Relaxed structures from a DFT study of ZrCp(NMe2)3 adsorbed on chlorinated monoclinic HfO2(-111), with 2.3 terminal Cl and 6.9 bridging Cl per nm²

They can include metastable forms and reference structures, such as a clean host or a free molecule. Learned potentials proposed many of the starting structures, and made any amorphous part.

A slab (C11Cl24H23Hf36N3O60Zr), relaxed in r2SCAN+rVV10 with the first 42 atoms held:
158
Lattice="11.8704 0 0 -4.9449 11.0328 0 0 0 35" pbc="T T F"
Cl 4.511 2.11 5
Cl -1.092 5.788 5.001
Cl 5.171 9.465 5
Cl -0.351 2.509 5.469
Cl 5.913 6.187 5.468
Cl 0.31 9.863 5.469
Cl 7.944 3.608 5.684
Cl 2.34 7.286 5.684
Cl -3.265 10.963 5.684
Cl 7.888 0.628 5.99
Cl 2.283 4.305 5.99
Cl -3.322 7.982 5.99
O 10.39 0.469 7.192
Hf 9.594 2.335 7.177
O 4.785 4.146 7.191
Hf 3.989 6.012 7.177
O -0.821 7.824 7.192
Hf -1.616 9.69 7.177
Hf 3.752 2.41 7.281
Hf -1.853 6.087 7.281
Hf 4.412 9.765 7.281
O 4.139 0.48 7.472
O -1.466 4.158 7.473
O 4.799 7.835 7.473
Hf 6.124 0.074 7.667
Hf 0.519 3.752 7.667
Hf 6.784 7.429 7.666
O 1.78 2.051 7.759
O 8.045 5.729 7.76
O 2.44 9.406 7.759
Hf 0.452 0.42 7.875
Hf 6.717 4.098 7.874
Hf 1.112 7.775 7.874
O 5.896 2.092 8.122
O 0.29 5.77 8.122
O 6.556 9.447 8.122
O -0.585 2.196 8.509
O 5.681 5.873 8.509
O 0.076 9.551 8.509
O 8.383 2.891 8.671
O 2.777 6.569 8.671
O -2.828 10.246 8.671
O 3.76 2.922 9.389
O -1.846 6.599 9.389
O 4.42 10.276 9.387
O 6.624 0.19 9.748
O 1.02 3.868 9.748
O 7.284 7.545 9.748
O 0.229 0.289 9.986
O 6.494 3.967 9.985
O 0.89 7.644 9.986
Hf 5.438 2.032 10.284
Hf -0.167 5.711 10.284
Hf 6.1 9.386 10.283
O 4.192 0.409 10.449
O -1.413 4.087 10.45
O 4.851 7.764 10.452
Hf -0.273 2.315 10.622
Hf 5.992 5.992 10.623
Hf 0.386 9.671 10.625
Hf 8.528 3.478 10.665
Hf 2.922 7.153 10.667
Hf -2.682 10.832 10.667
O 9.672 1.691 10.829
O 4.067 5.368 10.829
O -1.538 9.047 10.829
Hf 8.429 0.062 10.978
Hf 2.823 3.739 10.982
Hf -2.781 7.417 10.981
O 1.756 1.819 11.294
O 8.02 5.497 11.294
O 2.414 9.175 11.293
O 7.238 1.909 11.513
O 1.633 5.585 11.519
O -3.971 9.265 11.515
O 4.495 2.839 11.887
O -1.107 6.523 11.884
O 5.158 10.197 11.882
O -0.122 2.906 12.64
O 6.142 6.58 12.642
O 0.534 10.261 12.647
O 8.846 3.585 12.748
O 3.238 7.26 12.751
O -2.361 10.942 12.752
O 7.978 0.002 13.14
O 2.371 3.677 13.148
O -3.234 7.357 13.143
Hf 1.549 1.677 13.409
Hf 7.812 5.355 13.411
Hf 2.206 9.033 13.408
O 0.209 0.06 13.505
O 6.473 3.737 13.503
O 0.868 7.412 13.511
Hf 7.735 2.023 13.566
Hf 2.126 5.699 13.575
Hf -3.475 9.379 13.572
O 9.718 1.621 13.813
O 4.111 5.297 13.812
O -1.491 8.977 13.814
Hf 4.501 3.366 13.991
Hf -1.107 7.046 13.992
Hf 5.16 10.721 13.983
O 3.461 1.627 14.131
Hf -1.353 3.443 14.135
O -2.14 5.305 14.107
Hf 4.91 7.12 14.136
O 4.119 8.983 14.113
Hf -0.695 10.798 14.152
Cl 6.638 8.821 15.249
Cl 5.996 1.472 15.258
Cl 0.376 5.152 15.274
Cl 0.32 2.174 15.597
Cl 6.579 5.844 15.605
Cl 0.994 9.523 15.602
Cl 8.594 3.261 15.811
Cl 2.992 6.932 15.818
Cl -2.632 10.595 15.818
Cl 3.788 3.665 16.294
Cl -1.86 7.335 16.281
Cl 4.441 11.011 16.288
H 4.557 0.493 17.442
H 11.679 0.402 17.903
H 7.11 7.761 17.884
H 2.031 1.9 18.018
H -0.337 9.014 18.072
H 6.386 9.322 18.312
C 4.574 0.631 18.539
H 4.165 1.619 18.746
C 6.814 8.409 18.725
H 5.634 0.629 18.836
C 0.256 0.81 18.797
C 1.419 1.605 18.857
C -0.431 9.351 19.112
N -1.11 10.633 19.215
H -3.01 6.792 19.296
H 6.015 7.875 19.265
H 0.58 9.401 19.545
N 7.943 8.685 19.583
H -0.976 8.569 19.65
C -0.232 0.643 20.116
C 8.461 7.428 20.101
Zr -2.956 10.45 20.13
C 1.655 1.934 20.212
H 10.765 0.075 20.401
H 2.48 2.521 20.591
H 7.668 6.853 20.605
H -2.614 7.598 20.829
C 0.63 1.346 20.992
N -2.35 9.979 22.044
H -0.344 10.562 21.96
H 0.532 1.411 22.066
H 7.566 9.339 22.478
C -1.085 10.239 22.692
C -3.355 9.535 22.986
H -0.702 9.337 23.195
H -3.054 8.601 23.485
H -1.169 11.022 23.462
H -3.542 10.279 23.777

A slab (C11Cl24H23Hf36N3O60Zr), relaxed in r2SCAN+rVV10 with the first 42 atoms held:
158
Lattice="11.8704 0 0 -4.9449 11.0328 0 0 0 35" pbc="T T F"
Cl 4.511 2.11 5
Cl -1.092 5.788 5.001
Cl 5.171 9.465 5
Cl -0.351 2.509 5.469
Cl 5.913 6.187 5.468
Cl 0.31 9.863 5.469
Cl 7.944 3.608 5.684
Cl 2.34 7.286 5.684
Cl -3.265 10.963 5.684
Cl 7.888 0.628 5.99
Cl 2.283 4.305 5.99
Cl -3.322 7.982 5.99
O 10.39 0.469 7.192
Hf 9.594 2.335 7.177
O 4.785 4.146 7.191
Hf 3.989 6.012 7.177
O -0.821 7.824 7.192
Hf -1.616 9.69 7.177
Hf 3.752 2.41 7.281
Hf -1.853 6.087 7.281
Hf 4.412 9.765 7.281
O 4.139 0.48 7.472
O -1.466 4.158 7.473
O 4.799 7.835 7.473
Hf 6.124 0.074 7.667
Hf 0.519 3.752 7.667
Hf 6.784 7.429 7.666
O 1.78 2.051 7.759
O 8.045 5.729 7.76
O 2.44 9.406 7.759
Hf 0.452 0.42 7.875
Hf 6.717 4.098 7.874
Hf 1.112 7.775 7.874
O 5.896 2.092 8.122
O 0.29 5.77 8.122
O 6.556 9.447 8.122
O -0.585 2.196 8.509
O 5.681 5.873 8.509
O 0.076 9.551 8.509
O 8.383 2.891 8.671
O 2.777 6.569 8.671
O -2.828 10.246 8.671
O 3.76 2.921 9.388
O -1.846 6.599 9.389
O 4.419 10.275 9.386
O 6.623 0.191 9.748
O 1.019 3.868 9.747
O 7.283 7.545 9.747
O 0.229 0.288 9.985
O 6.495 3.967 9.985
O 0.889 7.644 9.986
Hf 5.439 2.032 10.284
Hf -0.167 5.71 10.283
Hf 6.099 9.387 10.281
O 4.192 0.409 10.451
O -1.413 4.087 10.451
O 4.851 7.765 10.452
Hf -0.273 2.315 10.622
Hf 5.992 5.993 10.623
Hf 0.386 9.671 10.626
Hf 8.528 3.478 10.667
Hf 2.921 7.154 10.667
Hf -2.683 10.831 10.668
O 9.672 1.692 10.826
O 4.067 5.368 10.827
O -1.538 9.046 10.83
Hf 8.426 0.064 10.977
Hf 2.823 3.739 10.98
Hf -2.783 7.417 10.982
O 1.757 1.818 11.292
O 8.021 5.498 11.295
O 2.413 9.175 11.295
O 7.238 1.911 11.516
O 1.632 5.584 11.518
O -3.972 9.262 11.516
O 4.496 2.84 11.885
O -1.108 6.523 11.883
O 5.156 10.202 11.879
O -0.118 2.908 12.638
O 6.144 6.584 12.641
O 0.53 10.256 12.65
O 3.236 7.26 12.749
O 8.846 3.587 12.75
O -2.362 10.938 12.753
O 7.974 0.002 13.135
O 2.374 3.675 13.144
O -3.235 7.357 13.148
Hf 1.55 1.675 13.409
Hf 7.814 5.356 13.412
Hf 2.205 9.032 13.41
O 0.207 0.057 13.498
O 6.476 3.738 13.508
O 0.869 7.409 13.512
Hf 7.736 2.022 13.571
Hf 2.129 5.696 13.573
Hf -3.48 9.378 13.575
O 9.722 1.624 13.798
O 4.116 5.299 13.803
O -1.496 8.974 13.822
Hf 4.501 3.366 13.987
Hf -1.103 7.045 13.987
Hf 5.157 10.723 13.974
O 3.46 1.626 14.129
Hf -1.349 3.442 14.134
O -2.137 5.306 14.11
Hf 4.912 7.12 14.135
O 4.126 8.982 14.097
Hf -0.696 10.796 14.155
Cl 5.989 1.479 15.263
Cl 0.385 5.133 15.269
Cl 6.628 8.838 15.27
Cl 0.315 2.148 15.597
Cl 6.587 5.856 15.606
Cl 0.985 9.527 15.608
Cl 8.602 3.265 15.814
Cl 2.987 6.942 15.808
Cl -2.641 10.597 15.811
Cl 4.335 11.03 16.245
Cl 3.768 3.691 16.276
Cl -1.806 7.32 16.295
H 4.393 0.583 17.432
H 6.555 10.56 17.665
H -3.403 8.712 18.088
H -0.162 3.31 18.175
H -0.598 9.263 18.178
C 4.234 0.886 18.482
H 3.691 1.832 18.459
H 10.915 1.753 18.457
C 6.792 10.088 18.606
C -4.076 9.118 18.829
H 5.233 1.071 18.908
C -0.359 2.533 18.93
H 2.061 3.722 19.094
C -0.718 9.652 19.201
N -1.432 10.91 19.217
N 0.872 2.005 19.465
H 0.291 9.76 19.63
H -0.972 3.01 19.712
H -1.242 8.891 19.782
C 6.158 10.361 19.845
C 1.731 3.085 19.928
H 10.297 0.029 20.003
Zr 1.645 0.186 20.066
C 7.797 8.81 20.21
H 2.63 2.694 20.418
H 1.22 3.727 20.662
H -3.416 8.11 20.706
C 6.78 9.573 20.835
H 6.538 9.563 21.887
N 2.121 0.512 22.054
H -0.928 10.657 22.08
H 0.26 1.426 22.386
C 3.267 0.008 22.774
C 1.119 1.046 22.948
H 3.741 0.798 23.377
H 1.516 1.882 23.545
H -1.947 10.228 23.47
H 0.745 0.291 23.661

A slab (C11Cl24H23Hf36N3O60Zr), relaxed in r2SCAN+rVV10 with the first 42 atoms held:
158
Lattice="11.8704 0 0 -4.9449 11.0328 0 0 0 35" pbc="T T F"
Cl 4.511 2.11 5
Cl -1.092 5.788 5.001
Cl 5.171 9.465 5
Cl -0.351 2.509 5.469
Cl 5.913 6.187 5.468
Cl 0.31 9.863 5.469
Cl 7.944 3.608 5.684
Cl 2.34 7.286 5.684
Cl -3.265 10.963 5.684
Cl 7.888 0.628 5.99
Cl 2.283 4.305 5.99
Cl -3.322 7.982 5.99
O 10.39 0.469 7.192
Hf 9.594 2.335 7.177
O 4.785 4.146 7.191
Hf 3.989 6.012 7.177
O -0.821 7.824 7.192
Hf -1.616 9.69 7.177
Hf 3.752 2.41 7.281
Hf -1.853 6.087 7.281
Hf 4.412 9.765 7.281
O 4.139 0.48 7.472
O -1.466 4.158 7.473
O 4.799 7.835 7.473
Hf 6.124 0.074 7.667
Hf 0.519 3.752 7.667
Hf 6.784 7.429 7.666
O 1.78 2.051 7.759
O 8.045 5.729 7.76
O 2.44 9.406 7.759
Hf 0.452 0.42 7.875
Hf 6.717 4.098 7.874
Hf 1.112 7.775 7.874
O 5.896 2.092 8.122
O 0.29 5.77 8.122
O 6.556 9.447 8.122
O -0.585 2.196 8.509
O 5.681 5.873 8.509
O 0.076 9.551 8.509
O 8.383 2.891 8.671
O 2.777 6.569 8.671
O -2.828 10.246 8.671
O 3.759 2.92 9.388
O -1.846 6.598 9.389
O 4.418 10.276 9.389
O 6.624 0.19 9.748
O 1.018 3.868 9.748
O 7.283 7.545 9.747
O 0.228 0.288 9.986
O 6.494 3.966 9.986
O 0.889 7.644 9.986
Hf 5.438 2.032 10.283
Hf -0.167 5.71 10.284
Hf 6.096 9.387 10.284
O 4.192 0.409 10.452
O -1.414 4.087 10.453
O 4.851 7.764 10.452
Hf -0.274 2.314 10.622
Hf 5.992 5.992 10.621
Hf 0.387 9.67 10.623
Hf 8.527 3.475 10.668
Hf 2.921 7.154 10.668
Hf -2.683 10.832 10.667
O 9.671 1.69 10.828
O 4.065 5.369 10.826
O -1.538 9.046 10.829
Hf 8.427 0.061 10.984
Hf 2.821 3.74 10.981
Hf -2.783 7.417 10.98
O 1.755 1.818 11.294
O 8.02 5.496 11.295
O 2.413 9.175 11.299
O 7.237 1.906 11.52
O 1.632 5.587 11.519
O -3.974 9.262 11.515
O 4.497 2.847 11.882
O -1.107 6.523 11.884
O 5.154 10.196 11.884
O -0.122 2.901 12.64
O 6.145 6.583 12.64
O 0.536 10.26 12.644
O -2.367 10.936 12.749
O 8.842 3.583 12.751
O 3.237 7.263 12.752
O 2.367 3.676 13.142
O -3.234 7.355 13.143
O 7.971 0 13.151
Hf 1.547 1.673 13.412
Hf 7.812 5.354 13.41
Hf 2.205 9.033 13.417
O 0.205 0.056 13.505
O 6.474 3.734 13.507
O 0.868 7.413 13.514
Hf 7.729 2.021 13.579
Hf 2.127 5.696 13.576
Hf -3.479 9.376 13.571
O 9.716 1.622 13.804
O 4.115 5.297 13.794
O -1.493 8.977 13.815
Hf 4.499 3.366 13.982
Hf -1.107 7.045 13.988
Hf 5.159 10.724 13.992
O 3.469 1.624 14.101
Hf -1.353 3.442 14.133
O -2.142 5.305 14.108
Hf 4.911 7.12 14.131
O 4.121 8.984 14.12
Hf -0.69 10.796 14.14
Cl 5.977 1.484 15.285
Cl 0.371 5.156 15.274
Cl 6.642 8.816 15.265
Cl 0.311 2.173 15.604
Cl 6.564 5.832 15.607
Cl 0.976 9.533 15.617
Cl 8.6 3.26 15.81
Cl 2.989 6.926 15.803
Cl -2.64 10.627 15.793
Cl 9.393 -0.001 16.287
Cl 3.694 3.67 16.255
Cl -1.871 7.342 16.277
H 6.651 2.892 17.817
H 0.887 7.524 17.802
H 2.992 8.881 17.853
H 3.479 1.125 18.058
H -1.636 9.485 18.267
H 5.061 2.635 18.532
H 8.624 1.68 18.783
C 6.121 2.697 18.763
C 0.777 7.768 18.869
C 2.78 9.055 18.916
C 3.445 0.557 18.978
H -0.287 7.743 19.103
C -1.602 10.187 19.088
N 1.355 9.05 19.194
H 3.233 10.018 19.17
N 6.601 1.497 19.407
H 6.281 3.587 19.394
H 1.268 6.959 19.433
H 3.306 8.278 19.494
C 8.019 1.642 19.701
Zr 0.703 10.797 20.082
H 8.384 0.817 20.317
C 3.492 1.099 20.286
H 8.212 2.572 20.258
H 3.581 2.146 20.537
C -1.617 9.856 20.462
H -1.674 8.861 20.878
C 3.414 0.026 21.205
H 1.979 8.501 21.888
N 1.611 10.561 21.922
H 3.428 0.109 22.281
H 6.297 1.577 22.308
C 1.986 9.336 22.59
C 6.58 0.656 22.829
H 2.996 9.411 23.022
H 7.585 0.812 23.25
H 1.303 9.091 23.419
H 5.89 0.524 23.679

A slab (C11Cl24H23Hf36N3O60Zr), relaxed in r2SCAN+rVV10 with the first 42 atoms held:
158
Lattice="11.8704 0 0 -4.9449 11.0328 0 0 0 35" pbc="T T F"
Cl 4.511 2.11 5
Cl -1.092 5.788 5.001
Cl 5.171 9.465 5
Cl -0.351 2.509 5.469
Cl 5.913 6.187 5.468
Cl 0.31 9.863 5.469
Cl 7.944 3.608 5.684
Cl 2.34 7.286 5.684
Cl -3.265 10.963 5.684
Cl 7.888 0.628 5.99
Cl 2.283 4.305 5.99
Cl -3.322 7.982 5.99
O 10.39 0.469 7.192
Hf 9.594 2.335 7.177
O 4.785 4.146 7.191
Hf 3.989 6.012 7.177
O -0.821 7.824 7.192
Hf -1.616 9.69 7.177
Hf 3.752 2.41 7.281
Hf -1.853 6.087 7.281
Hf 4.412 9.765 7.281
O 4.139 0.48 7.472
O -1.466 4.158 7.473
O 4.799 7.835 7.473
Hf 6.124 0.074 7.667
Hf 0.519 3.752 7.667
Hf 6.784 7.429 7.666
O 1.78 2.051 7.759
O 8.045 5.729 7.76
O 2.44 9.406 7.759
Hf 0.452 0.42 7.875
Hf 6.717 4.098 7.874
Hf 1.112 7.775 7.874
O 5.896 2.092 8.122
O 0.29 5.77 8.122
O 6.556 9.447 8.122
O -0.585 2.196 8.509
O 5.681 5.873 8.509
O 0.076 9.551 8.509
O 8.383 2.891 8.671
O 2.777 6.569 8.671
O -2.828 10.246 8.671
O 3.759 2.921 9.387
O -1.846 6.598 9.389
O 4.42 10.276 9.388
O 6.624 0.19 9.748
O 1.019 3.868 9.748
O 7.284 7.545 9.747
O 0.229 0.288 9.986
O 6.495 3.967 9.985
O 0.889 7.644 9.986
Hf 5.438 2.032 10.281
Hf -0.167 5.71 10.285
Hf 6.098 9.386 10.284
O 4.191 0.409 10.451
O -1.413 4.086 10.45
O 4.851 7.764 10.451
Hf -0.273 2.315 10.623
Hf 5.992 5.993 10.622
Hf 0.386 9.671 10.623
Hf 8.528 3.478 10.666
Hf 2.922 7.154 10.667
Hf -2.683 10.831 10.668
O 9.672 1.691 10.83
O 4.066 5.369 10.828
O -1.538 9.046 10.829
Hf 8.43 0.061 10.981
Hf 2.823 3.739 10.98
Hf -2.781 7.416 10.982
O 1.754 1.818 11.296
O 8.02 5.497 11.295
O 2.413 9.175 11.295
O 7.239 1.909 11.514
O 1.633 5.587 11.518
O -3.973 9.262 11.516
O 4.497 2.843 11.88
O -1.109 6.519 11.886
O 5.155 10.195 11.885
O -0.124 2.903 12.644
O 6.143 6.586 12.642
O 0.534 10.258 12.644
O 8.849 3.588 12.751
O 3.238 7.264 12.752
O -2.369 10.936 12.751
O 7.976 0.002 13.144
O 2.37 3.677 13.141
O -3.234 7.355 13.147
Hf 1.545 1.675 13.413
Hf 7.813 5.357 13.411
Hf 2.205 9.034 13.411
O 0.203 0.057 13.507
O 6.476 3.74 13.501
O 0.869 7.413 13.515
Hf 7.733 2.025 13.566
Hf 2.127 5.697 13.572
Hf -3.482 9.376 13.572
O 9.715 1.623 13.815
O 4.112 5.3 13.807
O -1.496 8.976 13.814
Hf 4.5 3.367 13.982
Hf -1.106 7.045 13.996
Hf 5.156 10.723 13.994
O 3.464 1.624 14.106
Hf -1.353 3.444 14.139
O -2.146 5.306 14.124
Hf 4.91 7.121 14.136
O 4.117 8.983 14.121
Hf -0.695 10.795 14.142
Cl 5.985 1.477 15.249
Cl 0.38 5.143 15.263
Cl 6.641 8.816 15.266
Cl 0.314 2.169 15.61
Cl 6.575 5.84 15.607
Cl 0.986 9.53 15.609
Cl 8.59 3.254 15.82
Cl 2.992 6.927 15.823
Cl -2.641 10.613 15.801
Cl 3.758 3.641 16.267
Cl -1.808 7.345 16.296
Cl 4.449 11.018 16.294
H 4.578 0.501 17.489
H 6.939 1.118 17.86
H 1.289 4.346 17.896
H 4.655 5.794 18.091
H 6.871 4.305 18.281
C 4.418 0.649 18.57
H 2.446 5.483 18.593
H 3.368 0.932 18.693
C 1.757 4.676 18.838
C 6.687 1.273 18.921
H 1.067 2.085 18.862
C 5.135 5.492 19.009
H -0.382 10.7 19.049
N 5.307 1.655 19.105
C 6.304 4.706 19.108
H 7.363 2.032 19.315
H 6.914 0.324 19.433
N 2.433 3.583 19.495
H 0.951 5.089 19.465
C 1.48 2.525 19.785
Zr 4.406 3.248 20.073
C 4.686 5.779 20.321
H 1.943 1.723 20.365
H 0.627 2.905 20.369
C 6.577 4.502 20.48
H 3.807 6.35 20.581
H 7.397 3.931 20.891
C 5.577 5.167 21.231
H 5.382 0.704 21.718
N 4.087 2.336 21.898
H 5.507 5.194 22.308
H 2.731 3.853 22.423
C 4.782 1.21 22.476
H 4.074 0.478 22.895
C 3.261 3.01 22.877
H 5.451 1.512 23.298
H 2.501 2.332 23.294
H 3.849 3.396 23.724
